Relaxed structures from a DFT study of these cases:
- HfCl4 adsorbed on a full inhibitor layer of trimethylamine (bound by NMe3 → C3H8N* + ½ H2; 3.4 per nm²) on bare W(110)
- the reaction HfCl4 → HfCl3* + Cl* at a full inhibitor layer of trimethylamine (bound by NMe3 → C3H8N* + ½ H2; 3.4 per nm²) on bare W(110)
- the reaction [C3H8N]* + HfCl4 → Cl* + [C3H8N]HfCl3* at a full inhibitor layer of trimethylamine (bound by NMe3 → C3H8N* + ½ H2; 3.4 per nm²) on bare W(110)
- HfCl4 adsorbed on a full inhibitor layer of trimethylamine (bound by NMe3 → C3H8N* + ½ H2; 3.4 per nm²), less one molecule per cell, on bare W(110)
- the reaction HfCl4 → HfCl3* + Cl* at a full inhibitor layer of trimethylamine (bound by NMe3 → C3H8N* + ½ H2; 3.4 per nm²), less one molecule per cell, on bare W(110)

They can include metastable forms and reference structures, such as a clean host or a free molecule. Learned potentials proposed many of the starting structures, and made any amorphous part.

A slab (C15Cl4H40HfN5W84), relaxed in r2SCAN+rVV10 with the first 42 atoms held:
149
Lattice="12.9382 0 0 -5.9863 11.47 0 0 0 30" pbc="T T F"
W 3.862 0.273 6
W 11.586 0.819 6
W 6.373 1.365 6
W 1.159 1.912 6
W 8.883 2.458 6
W 3.669 3.004 6
W -1.545 3.55 6
W 6.179 4.096 6
W 0.965 4.643 6
W 8.69 5.189 6
W 3.476 5.735 6
W -1.738 6.281 6
W 5.986 6.827 6
W 0.772 7.374 6
W 8.497 7.92 6
W 3.283 8.466 6
W -1.931 9.012 6
W 5.793 9.558 6
W 0.579 10.104 6
W -4.635 10.651 6
W 3.09 11.197 6
W 0 0 8.235
W 7.724 0.546 8.235
W 2.51 1.092 8.235
W 10.235 1.639 8.235
W 5.021 2.185 8.235
W -0.193 2.731 8.235
W 7.531 3.277 8.235
W 2.317 3.823 8.235
W 10.042 4.37 8.235
W 4.828 4.916 8.235
W -0.386 5.462 8.235
W 7.338 6.008 8.235
W 2.124 6.554 8.235
W -3.09 7.101 8.235
W 4.635 7.647 8.235
W -0.579 8.193 8.235
W 7.145 8.739 8.235
W 1.931 9.285 8.235
W -3.283 9.832 8.235
W 4.441 10.378 8.235
W -0.772 10.924 8.235
W 3.859 0.269 10.483
W 11.599 0.833 10.475
W 6.366 1.364 10.48
W 1.156 1.91 10.465
W 8.892 2.456 10.46
W 3.67 3 10.48
W -1.545 3.555 10.479
W 6.176 4.096 10.482
W 0.964 4.631 10.479
W 8.678 5.186 10.48
W 3.474 5.744 10.468
W -1.737 6.269 10.464
W 5.991 6.822 10.482
W 0.778 7.384 10.479
W 8.494 7.913 10.483
W 3.281 8.463 10.479
W -1.936 9.008 10.48
W 5.783 9.557 10.461
W 0.58 10.1 10.46
W -4.634 10.645 10.483
W 3.078 11.184 10.472
W 0.004 0.018 12.618
W 7.734 0.555 12.61
W 2.49 1.074 12.641
W 10.202 1.618 12.61
W 7.534 3.242 12.642
W 2.344 3.845 12.619
W 4.819 4.877 12.632
W -0.377 5.489 12.638
W 2.122 6.527 12.645
W -3.111 7.086 12.634
W -0.594 8.19 12.618
W 7.111 8.711 12.642
W 4.472 10.417 12.608
W -0.787 10.885 12.632
W 5.003 2.12 12.744
W -0.201 2.718 12.739
W 10.056 4.358 12.659
W 7.319 5.956 12.746
W 4.633 7.692 12.655
W 1.932 9.303 12.733
W -3.315 9.797 12.75
C 4.223 0.797 14.364
C -1.209 4.331 14.41
C 6.495 4.619 14.361
C 2.952 7.715 14.403
C -4.155 8.468 14.359
H 3.154 0.757 14.715
H 6.903 3.613 14.668
H 5.42 4.578 14.698
H -3.707 7.492 14.7
H 4.028 7.742 14.728
H 7.703 8.387 14.678
H -1.35 11.253 14.657
H -2.269 4.373 14.766
N -0.598 3.055 14.92
H -0.723 5.199 14.912
H 2.517 6.844 14.94
N 2.317 8.979 14.914
N 4.956 1.858 15.085
H 10.462 2.101 15.073
N 7.215 5.683 15.1
N -3.507 9.59 15.076
H 4.182 9.965 15.066
H 6.673 0.671 15.237
H 1.213 4.038 15.315
H 8.831 4.383 15.33
H 0.53 7.954 15.308
H -5.318 10.633 15.256
H 3.289 3.086 15.357
H 5.502 6.839 15.39
H -1.751 8.491 15.36
C 3.259 9.832 15.648
C 11.386 2.217 15.656
H 11.824 1.232 15.817
C 0.56 3.3 15.785
C 1.162 8.71 15.779
H 2.809 10.811 15.811
C 6.074 1.329 15.871
H 1.104 2.364 15.917
C 8.309 5.142 15.913
C -2.418 9.13 15.942
H 0.59 9.631 15.895
C -4.463 10.36 15.88
C 4.093 2.659 15.955
C 6.335 6.46 15.974
H 6.702 2.15 16.219
H 9.007 5.935 16.185
H -3.983 11.268 16.249
H -1.86 9.988 16.319
H 4.674 3.468 16.397
H 6.888 7.301 16.397
H 11.136 2.686 16.62
H 3.52 9.365 16.61
H 5.698 0.772 16.743
H -4.803 9.764 16.739
H 3.68 2.042 16.768
H 0.22 3.664 16.769
H 7.911 4.684 16.83
H 5.959 5.836 16.796
H 1.5 8.353 16.763
H -2.821 8.569 16.796
Cl 2.815 5.6 17.474
Cl -0.972 6.3 17.624
Hf 0.927 5.7 18.818
Cl 0.597 3.656 19.851
Cl 1.298 7.32 20.421

A slab (C15Cl4H40HfN5W84), relaxed in r2SCAN+rVV10 with the first 42 atoms held:
149
Lattice="12.9382 0 0 -5.9863 11.47 0 0 0 30" pbc="T T F"
W 3.862 0.273 6
W 11.586 0.819 6
W 6.373 1.365 6
W 1.159 1.912 6
W 8.883 2.458 6
W 3.669 3.004 6
W -1.545 3.55 6
W 6.179 4.096 6
W 0.965 4.643 6
W 8.69 5.189 6
W 3.476 5.735 6
W -1.738 6.281 6
W 5.986 6.827 6
W 0.772 7.374 6
W 8.497 7.92 6
W 3.283 8.466 6
W -1.931 9.012 6
W 5.793 9.558 6
W 0.579 10.104 6
W -4.635 10.651 6
W 3.09 11.197 6
W 0 0 8.235
W 7.724 0.546 8.235
W 2.51 1.092 8.235
W 10.235 1.639 8.235
W 5.021 2.185 8.235
W -0.193 2.731 8.235
W 7.531 3.277 8.235
W 2.317 3.823 8.235
W 10.042 4.37 8.235
W 4.828 4.916 8.235
W -0.386 5.462 8.235
W 7.338 6.008 8.235
W 2.124 6.554 8.235
W -3.09 7.101 8.235
W 4.635 7.647 8.235
W -0.579 8.193 8.235
W 7.145 8.739 8.235
W 1.931 9.285 8.235
W -3.283 9.832 8.235
W 4.441 10.378 8.235
W -0.772 10.924 8.235
W 3.858 0.269 10.481
W 11.6 0.833 10.475
W 6.365 1.364 10.48
W 1.156 1.911 10.464
W 8.892 2.456 10.46
W 3.67 3 10.481
W -1.544 3.555 10.48
W 6.176 4.095 10.481
W 0.964 4.632 10.48
W 8.678 5.186 10.479
W 3.473 5.744 10.468
W -1.737 6.269 10.465
W 5.992 6.821 10.482
W 0.776 7.384 10.478
W 8.494 7.912 10.482
W 3.28 8.463 10.48
W -1.937 9.008 10.48
W 5.783 9.557 10.46
W 0.58 10.1 10.46
W -4.634 10.645 10.483
W 3.078 11.185 10.471
W 0.004 0.02 12.616
W 7.734 0.554 12.61
W 2.49 1.074 12.641
W 10.202 1.617 12.61
W 7.536 3.241 12.642
W 2.345 3.847 12.618
W 4.82 4.877 12.631
W -0.377 5.489 12.64
W 2.123 6.532 12.649
W -3.113 7.087 12.634
W -0.593 8.19 12.617
W 7.106 8.708 12.642
W 4.472 10.415 12.608
W -0.788 10.885 12.632
W 5.002 2.12 12.744
W -0.201 2.72 12.739
W 10.057 4.359 12.659
W 7.319 5.955 12.745
W 4.632 7.694 12.653
W 1.933 9.304 12.731
W -3.314 9.798 12.748
C 4.222 0.799 14.365
C -1.214 4.332 14.419
C 6.492 4.618 14.358
C 2.954 7.695 14.426
C -4.16 8.469 14.355
H 3.152 0.76 14.714
H 6.902 3.612 14.666
H 5.417 4.575 14.694
H -3.712 7.493 14.698
H 4.037 7.752 14.72
H 7.697 8.389 14.673
H -1.352 11.256 14.659
H -2.279 4.371 14.761
N -0.611 3.05 14.921
H -0.737 5.193 14.938
N 2.324 8.971 14.913
H 10.442 2.102 15.049
H 2.555 6.839 15.007
N 4.952 1.862 15.087
N 7.209 5.683 15.098
N -3.511 9.59 15.073
H 4.181 9.967 15.079
H 6.67 0.676 15.237
H -5.32 10.636 15.25
H 1.198 4.027 15.344
H 8.823 4.383 15.335
H 0.53 7.952 15.293
H 3.278 3.08 15.359
H 5.492 6.833 15.377
H -1.759 8.487 15.358
C 11.364 2.209 15.64
C 3.259 9.823 15.658
H 11.795 1.22 15.795
C 0.544 3.28 15.799
C 1.158 8.711 15.764
H 2.802 10.797 15.831
C 6.072 1.335 15.872
H 1.09 2.343 15.904
C 8.3 5.144 15.914
C -2.422 9.13 15.939
H 0.587 9.633 15.873
C -4.465 10.364 15.874
C 4.087 2.661 15.956
C 6.325 6.461 15.967
H 6.701 2.157 16.216
H 8.998 5.938 16.186
H -3.984 11.273 16.239
H -1.861 9.987 16.314
H 4.664 3.476 16.392
H 6.872 7.307 16.386
H 11.105 2.67 16.605
H 3.519 9.348 16.616
H 5.699 0.78 16.745
H -4.807 9.772 16.736
H 3.681 2.046 16.772
H 0.206 3.628 16.786
H 7.899 4.689 16.831
H 5.95 5.838 16.791
H 1.489 8.364 16.756
H -2.826 8.571 16.794
Cl 2.801 5.587 17.544
Cl -0.968 6.321 17.593
Hf 0.961 6.103 18.859
Cl 1.356 8.083 19.987
Cl 0.639 4.382 20.367

A slab (C15H40N5W84), relaxed in r2SCAN+rVV10 with the first 42 atoms held:
144
Lattice="12.9382 0 0 -5.9863 11.47 0 0 0 25" pbc="T T F"
W 3.862 0.273 6
W 11.586 0.819 6
W 6.373 1.365 6
W 1.159 1.912 6
W 8.883 2.458 6
W 3.669 3.004 6
W -1.545 3.55 6
W 6.179 4.096 6
W 0.965 4.643 6
W 8.69 5.189 6
W 3.476 5.735 6
W -1.738 6.281 6
W 5.986 6.827 6
W 0.772 7.374 6
W 8.497 7.92 6
W 3.283 8.466 6
W -1.931 9.012 6
W 5.793 9.558 6
W 0.579 10.104 6
W -4.635 10.651 6
W 3.09 11.197 6
W 0 0 8.235
W 7.724 0.546 8.235
W 2.51 1.092 8.235
W 10.235 1.639 8.235
W 5.021 2.185 8.235
W -0.193 2.731 8.235
W 7.531 3.277 8.235
W 2.317 3.823 8.235
W 10.042 4.37 8.235
W 4.828 4.916 8.235
W -0.386 5.462 8.235
W 7.338 6.008 8.235
W 2.124 6.554 8.235
W -3.09 7.101 8.235
W 4.635 7.647 8.235
W -0.579 8.193 8.235
W 7.145 8.739 8.235
W 1.931 9.285 8.235
W -3.283 9.832 8.235
W 4.441 10.378 8.235
W -0.772 10.924 8.235
W 3.858 0.269 10.478
W 11.599 0.833 10.475
W 6.366 1.363 10.479
W 1.157 1.91 10.464
W 8.894 2.457 10.46
W 3.672 2.999 10.478
W -1.54 3.557 10.483
W 6.178 4.093 10.479
W 0.967 4.633 10.48
W 8.678 5.187 10.479
W 3.473 5.743 10.468
W -1.737 6.271 10.463
W 5.991 6.82 10.481
W 0.775 7.382 10.48
W 8.492 7.914 10.481
W 3.277 8.463 10.483
W -1.938 9.009 10.477
W 5.781 9.555 10.461
W 0.579 10.101 10.459
W -4.635 10.646 10.482
W 3.079 11.186 10.472
W 0.002 0.024 12.619
W 7.735 0.55 12.612
W 2.494 1.072 12.64
W 10.21 1.624 12.611
W 7.541 3.241 12.641
W 2.346 3.847 12.613
W 4.826 4.871 12.626
W -3.116 7.092 12.627
W -0.592 8.188 12.612
W 7.102 8.711 12.642
W 4.464 10.412 12.611
W -0.791 10.886 12.632
W 5.005 2.122 12.74
W -0.198 2.716 12.732
W 10.063 4.358 12.655
W -0.389 5.483 12.657
W 7.32 5.957 12.742
W 2.132 6.534 12.667
W 4.624 7.69 12.652
W 1.928 9.31 12.722
W -3.317 9.799 12.745
C 4.222 0.802 14.36
C 6.494 4.62 14.356
C -4.156 8.466 14.352
C -1.222 4.448 14.486
C 2.969 7.591 14.484
H 3.151 0.758 14.709
H 6.904 3.615 14.663
H 10.617 4.359 14.707
H 5.418 4.578 14.69
H -3.709 7.488 14.691
H 4.07 7.757 14.678
H 7.702 8.387 14.672
H -1.346 11.261 14.657
N -0.599 3.148 14.928
N 2.311 8.878 14.918
N 4.948 1.867 15.088
H 10.479 2.163 15.101
N 7.211 5.684 15.101
N -3.507 9.584 15.077
H 4.146 9.906 15.115
H 6.673 0.694 15.246
H -0.902 5.262 15.165
H 2.71 6.785 15.197
H 3.261 3.064 15.341
H 1.226 4.111 15.291
H 8.822 4.381 15.341
H 0.511 7.863 15.256
H -1.746 8.494 15.338
H -5.316 10.626 15.26
H 5.51 6.859 15.365
C 11.406 2.295 15.675
C 3.216 9.75 15.678
H 11.858 1.315 15.833
C 0.569 3.39 15.784
C 1.135 8.609 15.755
H 2.743 10.719 15.834
C 6.063 1.344 15.879
H 1.103 2.449 15.917
C 4.07 2.661 15.947
C 8.298 5.142 15.919
C -2.413 9.122 15.932
H 0.567 9.532 15.87
C -4.46 10.352 15.882
C 6.328 6.468 15.963
H 6.682 2.168 16.237
H 8.996 5.936 16.191
H -3.981 11.261 16.249
H -1.857 9.98 16.313
H 4.636 3.486 16.383
H 6.884 7.301 16.395
H 11.157 2.762 16.641
H 3.465 9.286 16.644
H 5.685 0.778 16.744
H 1.449 8.232 16.74
H -4.799 9.756 16.742
H 3.665 2.043 16.763
H 0.25 3.783 16.76
H 7.894 4.688 16.836
H 5.934 5.844 16.779
H -2.809 8.549 16.783

A slab (C15Cl4H40HfN5W84), relaxed in r2SCAN+rVV10 with the first 42 atoms held:
149
Lattice="12.9382 0 0 -5.9863 11.47 0 0 0 30" pbc="T T F"
W 3.862 0.273 6
W 11.586 0.819 6
W 6.373 1.365 6
W 1.159 1.912 6
W 8.883 2.458 6
W 3.669 3.004 6
W -1.545 3.55 6
W 6.179 4.096 6
W 0.965 4.643 6
W 8.69 5.189 6
W 3.476 5.735 6
W -1.738 6.281 6
W 5.986 6.827 6
W 0.772 7.374 6
W 8.497 7.92 6
W 3.283 8.466 6
W -1.931 9.012 6
W 5.793 9.558 6
W 0.579 10.104 6
W -4.635 10.651 6
W 3.09 11.197 6
W 0 0 8.235
W 7.724 0.546 8.235
W 2.51 1.092 8.235
W 10.235 1.639 8.235
W 5.021 2.185 8.235
W -0.193 2.731 8.235
W 7.531 3.277 8.235
W 2.317 3.823 8.235
W 10.042 4.37 8.235
W 4.828 4.916 8.235
W -0.386 5.462 8.235
W 7.338 6.008 8.235
W 2.124 6.554 8.235
W -3.09 7.101 8.235
W 4.635 7.647 8.235
W -0.579 8.193 8.235
W 7.145 8.739 8.235
W 1.931 9.285 8.235
W -3.283 9.832 8.235
W 4.441 10.378 8.235
W -0.772 10.924 8.235
W 3.856 0.268 10.488
W 11.596 0.823 10.471
W 6.366 1.358 10.475
W 1.163 1.898 10.467
W 8.894 2.467 10.46
W 3.672 2.997 10.472
W -1.548 3.559 10.475
W 6.175 4.091 10.476
W 0.981 4.643 10.464
W 8.677 5.189 10.47
W 3.469 5.739 10.474
W -1.727 6.268 10.454
W 5.983 6.818 10.466
W 0.773 7.37 10.493
W 8.486 7.92 10.472
W 3.278 8.473 10.488
W -1.935 9.007 10.474
W 5.785 9.566 10.479
W 0.586 10.102 10.456
W -4.629 10.646 10.474
W 3.089 11.203 10.488
W 7.719 0.557 12.587
W -0.169 2.696 12.624
W 7.505 3.275 12.598
W 2.324 3.84 12.631
W 10.072 4.4 12.645
W 4.804 4.872 12.622
W -3.134 7.083 12.587
W -0.588 8.186 12.592
W 7.121 8.685 12.6
W 4.461 10.381 12.64
W -0.792 10.878 12.627
W 0.025 0.051 12.698
W 2.484 1.07 12.66
W 10.203 1.7 12.703
W 5.014 2.115 12.745
W 7.292 5.964 12.735
W 2.13 6.53 12.673
W 4.622 7.686 12.651
W 1.934 9.324 12.734
W -3.289 9.789 12.746
W -0.4 5.444 12.751
C 6.455 4.651 14.339
C -4.09 8.414 14.342
C 4.289 0.809 14.425
C 2.952 7.546 14.507
H 5.366 4.59 14.638
H -3.707 7.371 14.587
H 4.034 7.846 14.648
H 6.879 3.667 14.672
H 10.429 4.667 14.681
C -1.431 5.011 14.725
H 7.8 8.394 14.731
H -1.301 11.249 14.678
H 3.274 0.82 14.869
N 2.193 8.769 14.939
Cl 5.927 10.823 14.86
H 6.791 0.512 15.054
N 5.153 1.833 15.052
N 7.109 5.745 15.087
H 0.424 7.658 15.091
H -1.623 8.138 15.087
N -3.284 9.401 15.074
Cl 9.742 1.823 15.172
H -1.566 6.012 15.167
H 2.811 6.738 15.249
H 5.317 6.782 15.304
Hf -0.702 1.884 15.353
H 8.751 4.507 15.394
H 1.123 4.736 15.414
H 3.876 9.945 15.374
H 3.622 3.187 15.548
H -4.77 10.788 15.554
C 6.315 1.238 15.723
C 0.994 8.381 15.679
C -2.174 8.773 15.781
C 2.957 9.638 15.849
N -0.865 4.178 15.871
C 8.178 5.245 15.947
C 6.175 6.516 15.91
H 0.404 9.275 15.854
H 7.04 2.009 15.981
C 4.468 2.697 16.022
C -4.035 10.182 16.056
H 2.374 10.529 16.08
C 0.422 4.811 16.246
H -1.522 9.55 16.175
H 8.831 6.064 16.252
H 6.656 7.428 16.268
Cl 1.461 1.877 16.391
H 5.176 3.445 16.381
H 0.232 5.867 16.464
H 5.994 0.726 16.642
H 1.275 7.93 16.642
H -2.551 8.169 16.62
H -3.35 10.842 16.584
H 7.759 4.774 16.847
H 5.849 5.923 16.775
H 3.186 9.1 16.779
H -4.524 9.523 16.786
H 4.12 2.11 16.877
H 10.231 3.878 16.886
C -1.742 4.342 17.064
H 0.827 4.323 17.128
H -1.872 5.412 17.27
Cl 11.552 1.105 17.649
H -1.284 3.853 17.92

A slab (C15Cl4H40HfN5W84), relaxed in r2SCAN+rVV10 with the first 42 atoms held:
149
Lattice="12.9382 0 0 -5.9863 11.47 0 0 0 30" pbc="T T F"
W 3.862 0.273 6
W 11.586 0.819 6
W 6.373 1.365 6
W 1.159 1.912 6
W 8.883 2.458 6
W 3.669 3.004 6
W -1.545 3.55 6
W 6.179 4.096 6
W 0.965 4.643 6
W 8.69 5.189 6
W 3.476 5.735 6
W -1.738 6.281 6
W 5.986 6.827 6
W 0.772 7.374 6
W 8.497 7.92 6
W 3.283 8.466 6
W -1.931 9.012 6
W 5.793 9.558 6
W 0.579 10.104 6
W -4.635 10.651 6
W 3.09 11.197 6
W 0 0 8.235
W 7.724 0.546 8.235
W 2.51 1.092 8.235
W 10.235 1.639 8.235
W 5.021 2.185 8.235
W -0.193 2.731 8.235
W 7.531 3.277 8.235
W 2.317 3.823 8.235
W 10.042 4.37 8.235
W 4.828 4.916 8.235
W -0.386 5.462 8.235
W 7.338 6.008 8.235
W 2.124 6.554 8.235
W -3.09 7.101 8.235
W 4.635 7.647 8.235
W -0.579 8.193 8.235
W 7.145 8.739 8.235
W 1.931 9.285 8.235
W -3.283 9.832 8.235
W 4.441 10.378 8.235
W -0.772 10.924 8.235
W 3.855 0.27 10.487
W 11.591 0.817 10.472
W 6.365 1.361 10.475
W 1.168 1.901 10.463
W 8.897 2.467 10.461
W 3.675 3 10.473
W -1.551 3.557 10.476
W 6.177 4.092 10.476
W 0.983 4.644 10.465
W 8.678 5.189 10.475
W 3.468 5.737 10.472
W -1.726 6.266 10.456
W 5.989 6.824 10.476
W 0.769 7.37 10.49
W 8.493 7.916 10.469
W 3.275 8.467 10.476
W -1.937 9.01 10.475
W 5.79 9.56 10.48
W 0.583 10.099 10.451
W -4.637 10.637 10.491
W 3.079 11.206 10.469
W 7.726 0.56 12.574
W -0.155 2.694 12.614
W 7.515 3.277 12.604
W 2.328 3.842 12.639
W 10.073 4.386 12.641
W 4.805 4.867 12.631
W -3.135 7.091 12.588
W 4.582 7.638 12.639
W -0.589 8.184 12.59
W 4.428 10.38 12.595
W -0.792 10.879 12.624
W 0.044 0.073 12.703
W 2.494 1.075 12.662
W 10.223 1.676 12.721
W 5.022 2.114 12.748
W -0.409 5.454 12.749
W 7.286 5.984 12.737
W 2.124 6.536 12.679
W 7.087 8.708 12.676
W 1.929 9.314 12.735
W -3.285 9.786 12.743
C 6.474 4.645 14.335
C 4.32 0.807 14.432
C -4.013 8.379 14.393
C 2.968 7.605 14.513
Cl 6.063 10.138 14.522
H 5.388 4.565 14.638
H -3.551 7.369 14.629
H 6.913 3.661 14.66
H 10.446 4.594 14.681
C -1.439 5.006 14.724
H 4.05 7.863 14.68
H -1.276 11.241 14.669
H 7.92 8.27 14.837
H 3.314 0.829 14.893
N 2.218 8.833 14.95
H 6.828 0.466 15.004
N 5.211 1.814 15.05
N 7.114 5.738 15.099
H 0.471 7.702 15.149
H -1.544 8.248 15.134
N -3.255 9.44 15.077
Cl 9.874 1.805 15.223
H -1.619 5.987 15.196
H 2.785 6.79 15.238
Hf -0.561 1.916 15.302
H 5.289 6.709 15.324
H 3.835 10.149 15.315
H 8.778 4.528 15.392
H 1.143 4.87 15.385
H -4.764 10.839 15.508
H 3.721 3.193 15.59
C 6.383 1.201 15.687
C 1.04 8.438 15.72
N -0.801 4.176 15.836
C -2.125 8.877 15.809
C 2.989 9.726 15.835
H 7.126 1.961 15.923
C 6.165 6.489 15.923
H 0.438 9.324 15.894
C 4.562 2.676 16.044
C 8.188 5.243 15.957
C -4.047 10.225 16.032
C 0.437 4.901 16.215
H -1.503 9.686 16.186
H 2.35 10.55 16.153
H 8.823 6.069 16.283
H 6.616 7.424 16.26
H 5.292 3.401 16.407
H 0.164 5.94 16.425
Cl 1.531 2.066 16.48
H 6.081 0.691 16.614
H -3.382 10.888 16.583
H 1.347 8.004 16.683
H -2.484 8.28 16.661
H 3.332 9.175 16.721
H -4.564 9.57 16.746
H 10.308 3.774 16.844
H 7.772 4.746 16.845
H 5.871 5.901 16.802
H 4.211 2.082 16.893
C -1.654 4.199 17.057
H 0.874 4.451 17.101
Cl 11.849 0.397 17.209
H -1.77 5.233 17.403
H -1.175 3.611 17.843

A slab (C15Cl4H40HfN5W84), relaxed in r2SCAN+rVV10 with the first 42 atoms held:
149
Lattice="12.9382 0 0 -5.9863 11.47 0 0 0 30" pbc="T T F"
W 3.862 0.273 6
W 11.586 0.819 6
W 6.373 1.365 6
W 1.159 1.912 6
W 8.883 2.458 6
W 3.669 3.004 6
W -1.545 3.55 6
W 6.179 4.096 6
W 0.965 4.643 6
W 8.69 5.189 6
W 3.476 5.735 6
W -1.738 6.281 6
W 5.986 6.827 6
W 0.772 7.374 6
W 8.497 7.92 6
W 3.283 8.466 6
W -1.931 9.012 6
W 5.793 9.558 6
W 0.579 10.104 6
W -4.635 10.651 6
W 3.09 11.197 6
W 0 0 8.235
W 7.724 0.546 8.235
W 2.51 1.092 8.235
W 10.235 1.639 8.235
W 5.021 2.185 8.235
W -0.193 2.731 8.235
W 7.531 3.277 8.235
W 2.317 3.823 8.235
W 10.042 4.37 8.235
W 4.828 4.916 8.235
W -0.386 5.462 8.235
W 7.338 6.008 8.235
W 2.124 6.554 8.235
W -3.09 7.101 8.235
W 4.635 7.647 8.235
W -0.579 8.193 8.235
W 7.145 8.739 8.235
W 1.931 9.285 8.235
W -3.283 9.832 8.235
W 4.441 10.378 8.235
W -0.772 10.924 8.235
W 3.867 0.28 10.472
W 11.595 0.828 10.479
W 6.368 1.362 10.48
W 1.159 1.906 10.464
W 8.894 2.459 10.462
W 3.674 2.999 10.478
W -1.54 3.556 10.478
W 6.179 4.092 10.48
W 0.966 4.634 10.477
W 8.679 5.178 10.471
W 3.471 5.738 10.463
W -1.741 6.276 10.467
W 5.986 6.822 10.475
W 0.772 7.382 10.474
W 8.486 7.897 10.471
W 3.278 8.466 10.487
W -1.934 9.015 10.464
W 5.789 9.553 10.484
W 0.579 10.102 10.466
W -4.64 10.651 10.474
W 3.077 11.183 10.47
W 7.734 0.552 12.611
W 10.211 1.638 12.596
W 7.545 3.265 12.641
W 2.353 3.832 12.603
W 4.838 4.876 12.622
W -3.096 7.11 12.599
W 4.568 7.65 12.646
W -0.615 8.18 12.612
W -3.296 9.787 12.608
W 4.431 10.383 12.643
W 0.054 0.069 12.655
W 2.521 1.047 12.655
W -0.204 2.705 12.734
W 10.069 4.361 12.651
W -0.393 5.483 12.662
W 7.334 6.031 12.748
W 2.127 6.525 12.665
W 7.097 8.723 12.654
W 1.919 9.318 12.735
W -0.796 10.896 12.652
W 5.015 2.128 12.754
C 4.231 0.813 14.393
C 6.504 4.669 14.372
C -1.22 4.459 14.497
C 2.904 7.519 14.532
Cl 6.258 10.206 14.589
H 6.945 3.698 14.716
H 10.614 4.327 14.686
H 5.436 4.641 14.715
H 3.981 7.799 14.698
H -1.332 11.276 14.696
H 3.167 0.766 14.762
N -0.584 3.159 14.921
N 2.131 8.747 14.936
N 7.219 5.8 15.005
N 4.971 1.898 15.082
H 10.516 2.128 15.101
H 0.36 7.615 15.07
H -0.954 5.252 15.222
H 6.679 0.697 15.252
H 3.29 3.107 15.345
H 1.251 4.115 15.262
H 8.826 4.507 15.32
H 2.738 6.713 15.271
H 5.439 6.842 15.307
H 3.825 9.924 15.376
C 11.435 2.293 15.679
C 0.908 8.363 15.654
C 0.584 3.418 15.775
C 8.388 5.389 15.787
H 9.126 6.192 15.772
C 6.367 6.655 15.836
H -4.103 8.783 15.791
H 0.283 9.247 15.773
C 2.889 9.63 15.842
H 11.912 1.333 15.871
C 6.116 1.41 15.86
C 4.109 2.713 15.943
H 1.102 2.475 15.955
H 6.868 7.608 16.006
H 2.304 10.53 16.033
H 6.771 2.243 16.118
H -4.007 10.521 16.152
H -1.783 7.956 16.346
H 4.684 3.543 16.356
H 11.166 2.773 16.631
H 1.162 7.944 16.639
C -4.046 9.522 16.596
H -1.345 10.357 16.639
H 0.262 3.855 16.73
H 5.775 0.93 16.786
H 3.718 2.112 16.776
H 8.098 5.159 16.821
H 6.16 6.169 16.799
H 3.095 9.111 16.787
C -2.251 7.992 17.338
H -2.978 7.188 17.421
N -2.916 9.288 17.53
C -1.924 10.365 17.568
H -2.426 11.325 17.674
H -1.499 7.855 18.115
Cl 5.768 9.883 18.108
H -1.255 10.227 18.42
Hf 8.019 9.399 18.576
Cl 8.041 7.218 19.427
Cl -4.207 11.183 19.922
